Relaxed structures from a DFT study of the reaction SiH3* + H* → SiH2* + H2(g) (elimination from an adsorbed fragment; the group's H leaves with the other site's H) at the two atoms of one dimer (Ge-SiH3 and Ge-H) on otherwise H-covered Ge(001)-2×1

They can include metastable forms and reference structures, such as a clean host or a free molecule. Learned potentials proposed many of the starting structures, and made any amorphous part.

A slab (Ge112H50Si), relaxed in r2SCAN+rVV10 with the first 64 atoms held:
163
Lattice="16.001 0 0 0 16.001 0 0 0 27.5" pbc="T T F"
H 2 0.829 6
H 6 0.829 6
H 10.001 0.829 6
H 14.001 0.829 6
H 2 3.171 6
H 6 3.171 6
H 10.001 3.171 6
H 14.001 3.171 6
H 2 4.829 6
H 6 4.829 6
H 10.001 4.829 6
H 14.001 4.829 6
H 2 7.171 6
H 6 7.171 6
H 10.001 7.171 6
H 14.001 7.171 6
H 2 8.83 6
H 6 8.83 6
H 10.001 8.83 6
H 14.001 8.83 6
H 2 11.172 6
H 6 11.172 6
H 10.001 11.172 6
H 14.001 11.172 6
H 2 12.83 6
H 6 12.83 6
H 10.001 12.83 6
H 14.001 12.83 6
H 2 15.172 6
H 6 15.172 6
H 10.001 15.172 6
H 14.001 15.172 6
Ge 2 2 7
Ge 6 2 7
Ge 10.001 2 7
Ge 14.001 2 7
Ge 2 6 7
Ge 6 6 7
Ge 10.001 6 7
Ge 14.001 6 7
Ge 2 10.001 7
Ge 6 10.001 7
Ge 10.001 10.001 7
Ge 14.001 10.001 7
Ge 2 14.001 7
Ge 6 14.001 7
Ge 10.001 14.001 7
Ge 14.001 14.001 7
Ge 0 2 8.414
Ge 4 2 8.414
Ge 8.001 2 8.414
Ge 12.001 2 8.414
Ge 0 6 8.414
Ge 4 6 8.414
Ge 8.001 6 8.414
Ge 12.001 6 8.414
Ge 0 10.001 8.414
Ge 4 10.001 8.414
Ge 8.001 10.001 8.414
Ge 12.001 10.001 8.414
Ge 0 14.001 8.414
Ge 4 14.001 8.414
Ge 8.001 14.001 8.414
Ge 12.001 14.001 8.414
Ge 4.031 0 9.822
Ge 7.969 0 9.823
Ge 12.031 0 9.823
Ge 15.969 0 9.823
Ge 4.031 4 9.823
Ge 7.969 4 9.822
Ge 12.032 4 9.822
Ge 15.97 4 9.822
Ge 4.031 8 9.822
Ge 7.969 8.001 9.823
Ge 12.032 8 9.822
Ge 15.97 8.001 9.823
Ge 4.032 12 9.823
Ge 7.969 12.001 9.822
Ge 12.033 12.001 9.822
Ge 15.97 12.001 9.823
Ge 2 0 11.149
Ge 2 4 11.15
Ge 10 3.999 11.148
Ge 2 8 11.15
Ge 10 8 11.149
Ge 2 12 11.15
Ge 10.001 12.002 11.148
Ge 10 0 11.15
Ge 6 0 11.32
Ge 14 0 11.321
Ge 6 4 11.321
Ge 14.001 3.999 11.32
Ge 6 8 11.32
Ge 14 8 11.32
Ge 6 12.001 11.321
Ge 14.001 12.001 11.32
Ge 1.999 2 12.513
Ge 10 2 12.513
Ge 2 6 12.513
Ge 10.001 5.999 12.511
Ge 2.001 10 12.514
Ge 10.003 10.002 12.51
Ge 1.999 14.001 12.512
Ge 10 14.001 12.513
Ge 5.999 2 12.782
Ge 13.999 2 12.784
Ge 6 6.001 12.783
Ge 14 6 12.782
Ge 6 10 12.783
Ge 14.001 10.001 12.782
Ge 5.999 14.001 12.783
Ge 13.999 14 12.784
Ge 0.117 2 14.072
Ge 3.881 1.999 14.072
Ge 8.117 2.001 14.071
Ge 11.881 2 14.075
Ge 0.117 6 14.072
Ge 3.882 5.999 14.073
Ge 8.12 6.006 14.07
Ge 11.882 5.997 14.071
Ge 0.118 10.001 14.072
Ge 3.883 10 14.074
Ge 8.121 9.996 14.068
Ge 11.882 10.003 14.071
Ge 0.117 14.001 14.072
Ge 3.881 14 14.072
Ge 8.117 14 14.072
Ge 11.881 14 14.074
Ge 0.752 -0.001 15.333
Ge 3.247 -0.001 15.333
Ge 8.751 0 15.333
Ge 11.246 -0.001 15.334
Ge 0.751 4 15.333
Ge 3.246 3.999 15.333
Ge 8.749 4.002 15.332
Ge 11.245 4.001 15.336
Ge 0.752 8 15.333
Ge 3.247 7.999 15.333
Ge 11.244 8 15.323
Ge 0.751 12.001 15.333
Ge 3.247 12.001 15.334
Ge 8.749 11.998 15.332
Ge 11.245 12 15.336
Ge 8.744 8.001 15.355
H 0.216 -0.001 16.775
H 3.783 0 16.775
H 8.214 0 16.775
H 11.781 0 16.777
H 0.216 3.999 16.775
H 3.779 3.999 16.776
H 8.211 3.997 16.774
H 11.778 4.006 16.779
H 0.216 7.999 16.775
H 3.784 7.998 16.774
H 11.775 8.001 16.769
H 0.215 12.001 16.775
H 3.779 12.003 16.777
H 8.212 12 16.774
H 11.779 11.998 16.779
Si 7.994 8.006 17.606
H 6.509 8.034 17.659
H 8.482 6.786 18.298
H 8.527 9.201 18.307

A slab (Ge112H48Si), relaxed in r2SCAN+rVV10 with the first 64 atoms held:
161
Lattice="16.001 0 0 0 16.001 0 0 0 27.5" pbc="T T F"
H 2 0.829 6
H 6 0.829 6
H 10.001 0.829 6
H 14.001 0.829 6
H 2 3.171 6
H 6 3.171 6
H 10.001 3.171 6
H 14.001 3.171 6
H 2 4.829 6
H 6 4.829 6
H 10.001 4.829 6
H 14.001 4.829 6
H 2 7.171 6
H 6 7.171 6
H 10.001 7.171 6
H 14.001 7.171 6
H 2 8.83 6
H 6 8.83 6
H 10.001 8.83 6
H 14.001 8.83 6
H 2 11.172 6
H 6 11.172 6
H 10.001 11.172 6
H 14.001 11.172 6
H 2 12.83 6
H 6 12.83 6
H 10.001 12.83 6
H 14.001 12.83 6
H 2 15.172 6
H 6 15.172 6
H 10.001 15.172 6
H 14.001 15.172 6
Ge 2 2 7
Ge 6 2 7
Ge 10.001 2 7
Ge 14.001 2 7
Ge 2 6 7
Ge 6 6 7
Ge 10.001 6 7
Ge 14.001 6 7
Ge 2 10.001 7
Ge 6 10.001 7
Ge 10.001 10.001 7
Ge 14.001 10.001 7
Ge 2 14.001 7
Ge 6 14.001 7
Ge 10.001 14.001 7
Ge 14.001 14.001 7
Ge 0 2 8.414
Ge 4 2 8.414
Ge 8.001 2 8.414
Ge 12.001 2 8.414
Ge 0 6 8.414
Ge 4 6 8.414
Ge 8.001 6 8.414
Ge 12.001 6 8.414
Ge 0 10.001 8.414
Ge 4 10.001 8.414
Ge 8.001 10.001 8.414
Ge 12.001 10.001 8.414
Ge 0 14.001 8.414
Ge 4 14.001 8.414
Ge 8.001 14.001 8.414
Ge 12.001 14.001 8.414
Ge 4.031 0 9.822
Ge 7.968 0 9.822
Ge 12.033 0 9.822
Ge 15.969 0 9.822
Ge 4.029 3.999 9.821
Ge 7.969 4.003 9.825
Ge 12.033 4 9.823
Ge 15.969 4.001 9.823
Ge 4.031 8 9.821
Ge 7.968 8.001 9.823
Ge 12.035 8 9.822
Ge 15.97 8.001 9.823
Ge 4.03 12.001 9.821
Ge 7.971 11.999 9.824
Ge 12.033 12 9.823
Ge 15.97 12 9.823
Ge 1.999 0 11.149
Ge 10 0 11.146
Ge 2 4.001 11.149
Ge 2.001 8.001 11.15
Ge 10.004 8 11.146
Ge 2 12 11.15
Ge 10.006 4.002 11.155
Ge 10.004 11.999 11.154
Ge 5.999 0 11.32
Ge 14.001 0 11.32
Ge 5.996 3.999 11.317
Ge 14 3.999 11.321
Ge 5.997 8.001 11.319
Ge 14.002 8 11.322
Ge 5.997 12.003 11.317
Ge 14.001 12.001 11.321
Ge 1.999 2 12.512
Ge 10.001 1.998 12.511
Ge 2 6.001 12.513
Ge 10.001 6.011 12.518
Ge 2.002 10 12.514
Ge 10.001 9.991 12.517
Ge 1.999 14.001 12.512
Ge 10 14.003 12.51
Ge 5.999 2 12.781
Ge 13.999 1.999 12.783
Ge 5.993 5.998 12.776
Ge 13.999 6.001 12.784
Ge 5.994 10.004 12.776
Ge 14 10 12.784
Ge 5.999 14.001 12.781
Ge 13.999 14.002 12.783
Ge 0.117 2 14.072
Ge 3.881 2 14.071
Ge 8.117 2.001 14.069
Ge 11.881 1.999 14.071
Ge 0.117 6.001 14.071
Ge 3.882 6 14.074
Ge 8.109 6 14.06
Ge 11.887 6.018 14.089
Ge 0.118 10.001 14.071
Ge 3.883 10 14.075
Ge 8.11 10.002 14.06
Ge 11.888 9.984 14.089
Ge 0.117 14.001 14.072
Ge 3.882 14.001 14.071
Ge 8.118 14.001 14.068
Ge 11.88 14.002 14.071
Ge 0.752 0 15.332
Ge 3.247 0 15.332
Ge 8.751 0.001 15.331
Ge 11.246 0 15.333
Ge 0.752 4 15.332
Ge 3.248 4 15.333
Ge 8.75 4.004 15.326
Ge 11.246 4.003 15.324
Ge 0.752 8 15.332
Ge 3.249 8 15.336
Ge 0.753 12.001 15.332
Ge 3.248 12.001 15.333
Ge 8.75 11.998 15.326
Ge 11.246 12 15.325
Ge 8.686 8.001 15.358
Ge 11.249 8.001 15.412
H 0.216 -0.001 16.774
H 3.783 0 16.774
H 8.213 0 16.773
H 11.78 0 16.776
H 0.216 3.999 16.774
H 3.784 4 16.775
H 8.214 4 16.769
H 11.776 3.996 16.768
H 0.215 8 16.774
H 3.785 8 16.779
H 0.216 12 16.774
H 3.785 12.002 16.775
H 8.214 12 16.768
H 11.775 12.009 16.769
Si 7.464 7.999 17.358
H 7.579 6.773 18.191
H 7.598 9.214 18.206

A slab (Ge112H48Si), relaxed in r2SCAN+rVV10 with the first 64 atoms held:
161
Lattice="16.001 0 0 0 16.001 0 0 0 27.5" pbc="T T F"
H 2 0.829 6
H 6 0.829 6
H 10.001 0.829 6
H 14.001 0.829 6
H 2 3.171 6
H 6 3.171 6
H 10.001 3.171 6
H 14.001 3.171 6
H 2 4.829 6
H 6 4.829 6
H 10.001 4.829 6
H 14.001 4.829 6
H 2 7.171 6
H 6 7.171 6
H 10.001 7.171 6
H 14.001 7.171 6
H 2 8.83 6
H 6 8.83 6
H 10.001 8.83 6
H 14.001 8.83 6
H 2 11.172 6
H 6 11.172 6
H 10.001 11.172 6
H 14.001 11.172 6
H 2 12.83 6
H 6 12.83 6
H 10.001 12.83 6
H 14.001 12.83 6
H 2 15.172 6
H 6 15.172 6
H 10.001 15.172 6
H 14.001 15.172 6
Ge 2 2 7
Ge 6 2 7
Ge 10.001 2 7
Ge 14.001 2 7
Ge 2 6 7
Ge 6 6 7
Ge 10.001 6 7
Ge 14.001 6 7
Ge 2 10.001 7
Ge 6 10.001 7
Ge 10.001 10.001 7
Ge 14.001 10.001 7
Ge 2 14.001 7
Ge 6 14.001 7
Ge 10.001 14.001 7
Ge 14.001 14.001 7
Ge 0 2 8.414
Ge 4 2 8.414
Ge 8.001 2 8.414
Ge 12.001 2 8.414
Ge 0 6 8.414
Ge 4 6 8.414
Ge 8.001 6 8.414
Ge 12.001 6 8.414
Ge 0 10.001 8.414
Ge 4 10.001 8.414
Ge 8.001 10.001 8.414
Ge 12.001 10.001 8.414
Ge 0 14.001 8.414
Ge 4 14.001 8.414
Ge 8.001 14.001 8.414
Ge 12.001 14.001 8.414
Ge 4.031 0 9.823
Ge 7.969 0 9.823
Ge 12.031 -0.001 9.823
Ge 15.97 0 9.823
Ge 4.029 4 9.822
Ge 7.966 3.998 9.818
Ge 12.034 3.998 9.818
Ge 15.971 4 9.822
Ge 4.034 8 9.825
Ge 7.975 8.001 9.829
Ge 12.026 8 9.829
Ge 15.968 8 9.826
Ge 4.029 12.001 9.822
Ge 7.966 12.003 9.818
Ge 12.034 12.002 9.818
Ge 15.971 12.001 9.822
Ge 10 3.993 11.136
Ge 10 12.008 11.136
Ge 2 0 11.151
Ge 10 0 11.151
Ge 1.999 4 11.152
Ge 2 8 11.152
Ge 10 8 11.174
Ge 2 12 11.152
Ge 6 0 11.32
Ge 14 -0.001 11.321
Ge 5.999 3.999 11.318
Ge 14.001 3.998 11.318
Ge 6.005 8.001 11.326
Ge 13.996 8 11.326
Ge 5.999 12.002 11.318
Ge 14.001 12.001 11.318
Ge 2 1.999 12.515
Ge 10 2.001 12.508
Ge 1.998 6 12.516
Ge 10 5.982 12.518
Ge 2 10 12.517
Ge 10 10.019 12.517
Ge 1.999 14.001 12.515
Ge 9.999 13.999 12.508
Ge 5.998 2 12.783
Ge 14.001 1.999 12.783
Ge 5.997 5.996 12.786
Ge 14.002 5.995 12.786
Ge 5.998 10.006 12.786
Ge 14.003 10.005 12.786
Ge 5.999 14.001 12.783
Ge 14.001 14 12.783
Ge 0.118 1.999 14.075
Ge 3.881 1.999 14.075
Ge 8.119 1.997 14.069
Ge 11.881 1.995 14.07
Ge 0.117 5.999 14.078
Ge 3.881 5.999 14.077
Ge 8.119 5.967 14.076
Ge 11.88 5.968 14.077
Ge 0.118 10.001 14.078
Ge 3.881 10 14.078
Ge 8.119 10.033 14.076
Ge 11.881 10.033 14.077
Ge 0.117 14 14.075
Ge 3.882 14 14.076
Ge 8.119 14.004 14.07
Ge 11.88 14.004 14.07
Ge 0.752 -0.001 15.336
Ge 3.247 -0.001 15.336
Ge 8.753 0 15.331
Ge 11.247 -0.001 15.332
Ge 0.752 3.998 15.337
Ge 3.247 3.998 15.337
Ge 0.751 8 15.337
Ge 3.248 7.999 15.338
Ge 8.689 8 15.282
Ge 11.313 8.001 15.283
Ge 0.751 12.001 15.338
Ge 3.247 12.001 15.339
Ge 8.753 3.98 15.353
Ge 11.247 3.979 15.353
Ge 8.754 12.02 15.353
Ge 11.247 12.02 15.354
H 0.215 -0.001 16.778
H 3.783 -0.001 16.778
H 8.214 0 16.773
H 11.785 -0.001 16.774
H 0.215 3.996 16.779
H 3.783 3.998 16.779
H 8.21 3.978 16.792
H 11.788 3.979 16.793
H 0.214 7.999 16.779
H 3.784 8 16.779
H 0.214 12.002 16.78
H 3.783 12.003 16.78
H 8.212 12.02 16.792
H 11.788 12.023 16.794
Si 10 8.006 17.24
H 9.998 6.78 18.078
H 9.998 9.24 18.065
